Relaxed structures: I41/amd HfSiO4(110) on Fm-3m MgO(100)

2 cells of HfSiO4(110) on 6 of MgO(100), with [001] along [011]; the film is strained by −0.7% and −4.3% in the plane and +3.3% along its normal. The learned potential PET-MAD placed the film on the substrate, for up to three pairs of terminations. DFT then relaxed up to 6 Å on each side of the interface, with the rest of the substrate held and the rest of the film rigid, and the same atoms of each slab alone.

The interface (16 Hf, 54 Mg, 118 O and 16 Si atoms), relaxed in r2SCAN+rVV10:
204
Lattice="5.9181 0 0 0 8.8772 0 0 0 51.2" pbc="T T F"
O 1.477 1.479 6.838
O 4.436 1.479 6.838
O 1.477 4.438 6.838
O 4.436 4.438 6.838
O 1.477 7.397 6.838
O 4.436 7.397 6.838
Mg 2.956 0 6.854
Mg 5.915 0 6.854
Mg 2.956 2.959 6.854
Mg 5.915 2.959 6.854
Mg 2.956 5.918 6.854
Mg 5.915 5.918 6.854
Mg 1.477 1.479 8.942
Mg 4.436 1.479 8.942
Mg 1.477 4.439 8.942
Mg 4.436 4.439 8.942
Mg 1.477 7.397 8.942
Mg 4.436 7.397 8.942
O 2.956 -0.001 8.961
O 5.915 -0.001 8.961
O 2.956 2.958 8.961
O 5.915 2.958 8.961
O 2.956 5.918 8.961
O 5.915 5.918 8.961
Mg 2.957 0 11.036
Mg 5.916 0 11.036
Mg 2.957 2.959 11.036
Mg 5.916 2.959 11.036
Mg 2.957 5.918 11.036
Mg 5.916 5.918 11.036
O 1.478 1.479 11.054
O 4.437 1.479 11.054
O 1.478 4.438 11.054
O 4.437 4.438 11.054
O 1.478 7.397 11.054
O 4.437 7.397 11.054
O 0 0 13.136
O 2.959 0 13.136
Mg 1.48 1.48 13.136
Mg 4.439 1.48 13.136
O 0 2.959 13.136
O 2.959 2.959 13.136
Mg 1.48 4.439 13.136
Mg 4.439 4.439 13.136
O 0 5.918 13.136
O 2.959 5.918 13.136
Mg 1.48 7.398 13.136
Mg 4.439 7.398 13.136
Mg 0 0 15.229
Mg 2.959 0 15.229
O 1.48 1.48 15.229
O 4.439 1.48 15.229
Mg 0 2.959 15.229
Mg 2.959 2.959 15.229
O 1.48 4.439 15.229
O 4.439 4.439 15.229
Mg 0 5.918 15.229
Mg 2.959 5.918 15.229
O 1.48 7.398 15.229
O 4.439 7.398 15.229
O 0 0 17.321
O 2.959 0 17.321
Mg 1.48 1.48 17.321
Mg 4.439 1.48 17.321
O 0 2.959 17.321
O 2.959 2.959 17.321
Mg 1.48 4.439 17.321
Mg 4.439 4.439 17.321
O 0 5.918 17.321
O 2.959 5.918 17.321
Mg 1.48 7.398 17.321
Mg 4.439 7.398 17.321
O 1.48 1.479 19.39
O 4.439 1.479 19.419
Mg 2.966 2.965 19.42
Mg 5.912 2.966 19.412
O 1.479 4.435 19.424
O 4.44 4.434 19.433
Mg 0.002 5.918 19.437
Mg 2.958 5.918 19.437
O 1.481 7.401 19.424
O 4.438 7.402 19.433
Mg 2.966 8.87 19.412
Mg 5.911 8.871 19.42
Mg 1.48 1.479 21.398
O 0.021 0.027 21.539
O 2.938 0.03 21.525
Mg 4.439 1.479 21.541
O 0.022 2.929 21.525
O 2.939 2.932 21.539
Mg 1.492 4.423 21.543
O 2.963 5.914 21.529
O 5.915 5.922 21.529
Mg 1.468 7.412 21.543
Mg 4.428 4.435 21.555
Mg 4.45 7.401 21.555
O 4.44 1.479 23.556
Mg 5.891 2.985 23.581
O 1.449 4.374 23.582
Mg 0.03 5.947 23.637
Mg 2.931 5.888 23.638
O 1.511 7.462 23.583
Mg 2.988 8.851 23.581
O 4.487 4.451 23.673
O 4.392 7.384 23.674
Mg 3.024 3.001 23.882
Mg 5.855 8.835 23.882
O 1.48 1.48 24.366
O 2.759 5.353 25.676
O 0.204 6.476 25.675
O 5.56 0.517 25.868
O 3.322 2.439 25.866
Hf 1.482 1.478 26.531
Si 4.441 1.478 26.531
Si 1.482 5.916 26.524
Hf 4.441 5.917 26.724
O 3.339 0.576 27.366
O 5.545 2.382 27.361
O 0.497 5.015 27.48
O 2.469 6.821 27.474
O 1.078 0.132 28.138
O 1.886 2.826 28.137
O 4.043 4.535 28.14
O 4.84 7.3 28.139
Hf 0.029 3.669 28.991
Si 2.96 3.669 28.988
Si 0.005 8.162 28.988
Hf 2.936 8.163 28.991
O 4.84 0.116 29.842
O 4.043 2.835 29.84
O 1.915 4.509 29.884
O 1.051 7.32 29.882
O 2.55 0.646 30.524
O 0.415 2.304 30.521
O 5.509 5.076 30.515
O 3.374 6.752 30.512
Si 1.483 1.477 31.395
Hf 4.442 1.477 31.389
Hf 1.483 5.916 31.389
Si 4.442 5.915 31.395
O 0.416 0.646 32.278
O 2.549 2.312 32.274
O 3.375 5.085 32.278
O 5.508 6.751 32.274
O 4.03 0.091 32.906
O 4.856 2.866 32.902
O 1.071 4.53 32.906
O 1.897 7.304 32.902
Si 0.004 3.696 33.785
Hf 2.965 3.698 33.792
Hf 0.005 8.137 33.792
Si 2.963 8.134 33.785
O 1.891 0.059 34.683
O 1.077 2.892 34.681
O 4.85 4.497 34.683
O 4.036 7.33 34.681
O 5.514 0.673 35.289
O 3.369 2.277 35.286
O 2.555 5.112 35.289
O 0.41 6.715 35.286
Hf 1.483 1.477 36.179
Si 4.442 1.477 36.186
Si 1.483 5.915 36.186
Hf 4.442 5.916 36.179
O 3.375 0.646 37.068
O 5.508 2.312 37.065
O 0.416 5.085 37.068
O 2.549 6.751 37.065
O 1.071 0.091 37.696
O 1.897 2.866 37.692
O 4.03 4.53 37.696
O 4.856 7.304 37.692
Hf 0.005 3.698 38.582
Si 2.963 3.696 38.575
Si 0.004 8.134 38.575
Hf 2.965 8.137 38.582
O 4.857 0.085 39.46
O 4.029 2.866 39.457
O 1.898 4.524 39.46
O 1.07 7.304 39.457
O 2.553 0.647 40.098
O 0.414 2.304 40.095
O 5.512 5.085 40.098
O 3.373 6.742 40.095
Si 1.484 1.477 40.962
Hf 4.443 1.479 40.994
Hf 1.484 5.918 40.994
Si 4.443 5.916 40.962
O 0.418 0.616 41.823
O 2.548 2.346 41.817
O 3.377 5.055 41.823
O 5.508 6.785 41.817
O 3.946 0.19 42.563
O 4.941 2.773 42.555
O 0.987 4.629 42.563
O 1.982 7.212 42.555
Hf 2.967 3.696 43.284
Hf 0.008 8.135 43.284
Si 0.006 3.697 43.54
Si 2.966 8.136 43.54
O 1.303 3.088 44.336
O 4.628 4.299 44.34
O 4.262 7.526 44.336
O 1.669 8.738 44.34

The strained slab of I41/amd HfSiO4(110) alone (16 Hf, 64 O and 16 Si atoms), relaxed in r2SCAN+rVV10:
96
Lattice="5.9181 0 0 0 8.8772 0 0 0 32" pbc="T T F"
O 5.738 0.85 6.662
O 3.151 2.095 6.659
O 2.779 5.288 6.662
O 0.192 6.534 6.659
Si 4.445 1.475 7.449
Si 1.486 5.913 7.449
Hf 1.486 1.475 7.697
Hf 4.445 5.913 7.697
O 3.459 0.55 8.428
O 5.431 2.404 8.423
O 0.5 4.989 8.428
O 2.472 6.843 8.423
O 1.075 0.12 9.166
O 1.896 2.832 9.164
O 4.034 4.559 9.166
O 4.855 7.271 9.164
Hf 0.006 3.694 9.995
Si 2.965 3.694 10.022
Si 0.006 8.133 10.022
Hf 2.965 8.133 9.995
O 4.857 0.087 10.89
O 4.032 2.86 10.887
O 1.898 4.525 10.89
O 1.073 7.299 10.887
O 2.552 0.643 11.527
O 0.419 2.303 11.523
O 5.511 5.082 11.527
O 3.378 6.742 11.523
Si 1.486 1.475 12.41
Hf 4.445 1.475 12.403
Hf 1.486 5.914 12.403
Si 4.445 5.913 12.41
O 0.419 0.644 13.292
O 2.552 2.31 13.289
O 3.378 5.083 13.292
O 5.511 6.749 13.289
O 4.033 0.089 13.92
O 4.859 2.863 13.917
O 1.074 4.528 13.92
O 1.899 7.302 13.917
Si 0.007 3.693 14.8
Hf 2.968 3.696 14.806
Hf 0.008 8.135 14.806
Si 2.966 8.132 14.8
O 1.894 0.057 15.698
O 1.08 2.889 15.695
O 4.853 4.495 15.698
O 4.039 7.328 15.695
O 5.518 0.671 16.304
O 3.372 2.274 16.301
O 2.558 5.11 16.304
O 0.413 6.713 16.301
Hf 1.486 1.475 17.193
Si 4.445 1.475 17.2
Si 1.486 5.913 17.2
Hf 4.445 5.914 17.193
O 3.378 0.644 18.082
O 5.511 2.31 18.079
O 0.419 5.083 18.082
O 2.552 6.749 18.079
O 1.074 0.089 18.71
O 1.899 2.863 18.707
O 4.033 4.528 18.71
O 4.859 7.302 18.707
Hf 0.008 3.696 19.597
Si 2.966 3.693 19.59
Si 0.007 8.132 19.59
Hf 2.968 8.135 19.597
O 4.86 0.083 20.474
O 4.032 2.863 20.471
O 1.901 4.521 20.474
O 1.073 7.302 20.471
O 2.556 0.644 21.113
O 0.417 2.302 21.109
O 5.515 5.083 21.113
O 3.376 6.74 21.109
Si 1.487 1.475 21.976
Hf 4.446 1.477 22.009
Hf 1.487 5.915 22.009
Si 4.446 5.914 21.976
O 0.421 0.614 22.837
O 2.551 2.344 22.831
O 3.38 5.053 22.837
O 5.511 6.782 22.831
O 3.949 0.188 23.577
O 4.944 2.771 23.57
O 0.99 4.627 23.577
O 1.985 7.21 23.57
Hf 2.97 3.694 24.299
Hf 0.011 8.133 24.299
Si 0.009 3.695 24.554
Si 2.969 8.134 24.554
O 1.306 3.085 25.35
O 4.631 4.297 25.355
O 4.265 7.524 25.35
O 1.672 8.736 25.355
